Relaxed crystal structures

Mn2Au2O5 (R-3m), relaxed in r2SCAN+U:
{"group": "R-3m", "cell": {"a": 2.875, "c": 47.981}, "sites": [["Mn", "6c", 0, 0, 0.4515], ["Au", "6c", 0, 0, 0.3687], ["O", "3a", 0, 0, 0], ["O", "6c", 0, 0, 0.0982], ["O", "6c", 0, 0, 0.1955]]}

Mn2Au2O5 (P-1), relaxed in r2SCAN+U:
{"group": "P-1", "cell": {"a": 5.017, "b": 7.699, "c": 6.323, "alpha": 100.03, "beta": 82.15, "gamma": 70.99}, "sites": [["Mn", "2i", 0.8102, 0.3955, -0.0015], ["Mn", "2i", 0.5983, 0.8045, -0.0005], ["Au", "2i", 0.2029, 0.109, 0.4991], ["Au", "2i", 0.6019, 0.3062, 0.4943], ["O", "2i", 0.3175, 0.0347, 0.1674], ["O", "2i", 0.0915, 0.4284, 0.155], ["O", "2i", 0.885, 0.8151, 0.1691], ["O", "2i", 0.6678, 0.2535, 0.1636], ["O", "2i", 0.4826, 0.634, 0.1652]]}

Mn2Au2O5 (C2/m), relaxed in r2SCAN+U:
{"group": "C2/m", "cell": {"a": 11.714, "b": 2.914, "c": 6.291, "beta": 98.52}, "sites": [["Mn", "4i", 0.1372, 0, 0.9169], ["Au", "4i", 0.6441, 0, 0.4196], ["O", "2a", 0, 0, 0], ["O", "4i", 0.6955, 0, 0.1168], ["O", "4i", 0.604, 0, 0.7245]]}

Mn2Au2O5 (C2/m), relaxed in r2SCAN+U:
{"group": "C2/m", "cell": {"a": 5.644, "b": 14.577, "c": 6.243, "beta": 98.62}, "sites": [["Mn", "4g", 0, 0.1996, 0], ["Mn", "4g", 0, 0.3989, 0], ["Au", "2a", 0, 0, 0], ["Au", "2d", 0.5, 0, 0.5], ["Au", "4h", 0.5, 0.2033, 0.5], ["O", "4i", 0.4524, 0, 0.1797], ["O", "8j", 0.3341, 0.3962, 0.1286], ["O", "8j", 0.4044, 0.2009, 0.1729]]}

Mn2Au2O5 (C2), relaxed in r2SCAN+U:
{"group": "C2", "cell": {"a": 5.025, "b": 14.549, "c": 6.307, "beta": 105.05}, "sites": [["Mn", "2a", 0, 0.197, 0], ["Mn", "2a", 0, 0.3968, 0], ["Mn", "2a", 0, 0.5921, 0], ["Mn", "2a", 0, 0.8022, 0], ["Au", "2b", 0, 0.4944, 0.5], ["Au", "2b", 0, 0.6987, 0.5], ["Au", "2b", 0, 0.8909, 0.5], ["Au", "2b", 0, 0.1045, 0.5], ["O", "4c", 0.4217, -0.0047, 0.169], ["O", "4c", 0.3866, 0.1966, 0.1622], ["O", "4c", 0.3762, 0.3889, 0.1688], ["O", "4c", 0.3737, 0.6074, 0.1663], ["O", "4c", 0.3794, 0.7981, 0.1554]]}

Mn2Au2O5 (P-3m1), relaxed in r2SCAN+U:
{"group": "P-3m1", "cell": {"a": 5.88, "c": 28.812}, "sites": [["Mn", "1a", 0, 0, 0], ["Mn", "6i", 0.1698, 0.8302, 0.0795], ["Mn", "6i", 0.8333, 0.1667, 0.2898], ["Mn", "3f", 0.5, 0, 0.5], ["Au", "2c", 0, 0, 0.1845], ["Au", "6i", 0.5003, 0.4997, 0.1846], ["Au", "2d", "1/3", "2/3", 0.6051], ["Au", "6i", 0.1666, 0.8334, 0.3949], ["O", "2d", "1/3", "2/3", 0.0467], ["O", "6i", 0.857, 0.143, 0.0425], ["O", "2c", 0, 0, 0.1138], ["O", "6i", 0.489, 0.511, 0.1135], ["O", "2c", 0, 0, 0.2553], ["O", "6i", 0.5126, 0.4874, 0.2553], ["O", "2d", "1/3", "2/3", 0.6759], ["O", "6i", 0.154, 0.846, 0.3242], ["O", "2d", "1/3", "2/3", 0.5343], ["O", "6i", 0.1793, 0.8207, 0.4655]]}

Mn3Au4O8 (P2/m), relaxed in r2SCAN+U:
{"group": "P2/m", "cell": {"a": 5.062, "b": 5.932, "c": 6.314, "beta": 105.48}, "sites": [["Mn", "1b", 0, 0.5, 0], ["Mn", "2j", 0.5, 0.2412, 0], ["Au", "1g", 0.5, 0, 0.5], ["Au", "1h", 0.5, 0.5, 0.5], ["Au", "2k", 0, 0.2549, 0.5], ["O", "2m", 0.426, 0, 0.1685], ["O", "2n", 0.3851, 0.5, 0.1611], ["O", "4o", 0.8727, 0.2701, 0.1637]]}

Mn2Au2O5 (C2/m), relaxed in r2SCAN+U:
{"group": "C2/m", "cell": {"a": 28.124, "b": 2.897, "c": 6.52, "beta": 113.02}, "sites": [["Mn", "4i", 0.2942, 0, 0.001], ["Mn", "4i", 0.8856, 0, 0.0017], ["Au", "2a", 0, 0, 0], ["Au", "2c", 0, 0, 0.5], ["Au", "4i", 0.3845, 0, 0.5105], ["O", "4i", 0.6087, 0, 0.1724], ["O", "4i", 0.1897, 0, 0.1485], ["O", "4i", 0.7786, 0, 0.1597], ["O", "4i", 0.3688, 0, 0.1758], ["O", "4i", 0.9553, 0, 0.1738]]}

Mn2Au2O5 (P21/m), relaxed in r2SCAN+U:
{"group": "P2_1/m", "cell": {"a": 5.013, "b": 12.191, "c": 7.69, "beta": 108.98}, "sites": [["Mn", "4f", 0.206, 0.0003, 0.3947], ["Mn", "4f", 0.4017, -0.0017, 0.8049], ["Au", "2e", 0.3476, 0.25, 0.0044], ["Au", "2e", 0.7228, 0.25, 0.7867], ["Au", "2e", 0.9395, 0.25, 0.2139], ["Au", "2e", 0.1254, 0.25, 0.597], ["O", "4f", 0.3623, 0.0837, 0.0009], ["O", "4f", 0.5327, 0.0781, 0.3983], ["O", "4f", 0.7107, 0.0835, 0.7824], ["O", "4f", 0.9344, 0.0837, 0.2193], ["O", "4f", 0.1288, 0.0807, 0.6011]]}

Mn2Au2O5 (P2/c), relaxed in r2SCAN+U:
{"group": "P2/c", "cell": {"a": 6.299, "b": 14.621, "c": 5.059, "beta": 105.15}, "sites": [["Mn", "2e", 0, 0.9519, 0.25], ["Mn", "2e", 0, 0.3487, 0.25], ["Mn", "2e", 0, 0.5465, 0.25], ["Mn", "2e", 0, 0.7551, 0.25], ["Au", "2f", 0.5, 0.046, 0.25], ["Au", "2f", 0.5, 0.8471, 0.25], ["Au", "2f", 0.5, 0.6442, 0.25], ["Au", "2f", 0.5, 0.2592, 0.25], ["O", "4g", 0.1672, 0.9592, 0.6219], ["O", "4g", 0.1686, 0.1512, 0.6739], ["O", "4g", 0.1644, 0.3531, 0.6401], ["O", "4g", 0.1555, 0.5487, 0.6302], ["O", "4g", 0.1659, 0.7386, 0.6223]]}

Mn2Au2O5 (P-1), relaxed in r2SCAN+U:
{"group": "P-1", "cell": {"a": 7.866, "b": 10.413, "c": 6.293, "alpha": 78.96, "beta": 84.02, "gamma": 114.93}, "sites": [["Mn", "1a", 0, 0, 0], ["Mn", "1e", 0.5, 0.5, 0], ["Mn", "2i", 0.1945, 0.5969, 0.0011], ["Mn", "2i", 0.3041, 0.8972, 0.0033], ["Mn", "2i", 0.4029, 0.1983, 0.0054], ["Au", "2i", 0.1727, 0.9496, 0.5175], ["Au", "2i", 0.2705, 0.2421, 0.5082], ["Au", "2i", 0.3479, 0.5465, 0.5116], ["Au", "2i", 0.9312, 0.3469, 0.4956], ["O", "2i", 0.2251, 0.0041, 0.1821], ["O", "2i", 0.3289, 0.3048, 0.1737], ["O", "2i", 0.4029, 0.6021, 0.1685], ["O", "2i", 0.5071, 0.9064, 0.155], ["O", "2i", 0.6111, 0.2094, 0.1557], ["O", "2i", 0.6954, 0.4972, 0.1557], ["O", "2i", 0.7868, 0.8139, 0.1582], ["O", "2i", 0.8837, 0.0981, 0.1532], ["O", "2i", -0.007, 0.4133, 0.1654], ["O", "2i", 0.1289, 0.7084, 0.1743]]}

Au2Ti2O5 (P-1), no spin, relaxed in r2SCAN+U:
{"group": "P-1", "cell": {"a": 5.202, "b": 7.948, "c": 6.398, "alpha": 99.74, "beta": 81.94, "gamma": 71.7}, "sites": [["Ti", "2i", 0.8186, 0.3864, -0.0113], ["Ti", "2i", 0.6036, 0.8031, -0.0197], ["Au", "2i", 0.204, 0.1003, 0.5024], ["Au", "2i", 0.5975, 0.3083, 0.5026], ["O", "2i", 0.3354, 0.027, 0.1739], ["O", "2i", 0.0929, 0.4259, 0.1524], ["O", "2i", 0.8845, 0.8125, 0.1695], ["O", "2i", 0.6549, 0.2654, 0.1743], ["O", "2i", 0.4791, 0.6372, 0.1639]]}

Au2Ti2O5 (C2/m), no spin, relaxed in r2SCAN+U:
{"group": "C2/m", "cell": {"a": 12.315, "b": 3.011, "c": 6.366, "beta": 96.72}, "sites": [["Ti", "4i", 0.1344, 0, 0.9111], ["Au", "4i", 0.6493, 0, 0.4146], ["O", "2a", 0, 0, 0], ["O", "4i", 0.6924, 0, 0.1112], ["O", "4i", 0.6137, 0, 0.7209]]}

Mn2Au2O5 (P2/m), relaxed in r2SCAN+U:
{"group": "P2/m", "cell": {"a": 6.253, "b": 2.933, "c": 11.808, "beta": 93.32}, "sites": [["Mn", "1a", 0, 0, 0], ["Mn", "1c", 0, 0, 0.5], ["Mn", "2n", 0.1273, 0.5, 0.2376], ["Au", "1e", 0.5, 0.5, 0], ["Au", "1h", 0.5, 0.5, 0.5], ["Au", "2m", 0.3751, 0, 0.7807], ["O", "2m", 0.0623, 0, 0.8185], ["O", "2m", 0.3062, 0, 0.5444], ["O", "2m", 0.3198, 0, 0.2653], ["O", "2n", 0.0326, 0.5, 0.3981], ["O", "2n", 0.1894, 0.5, 0.048]]}
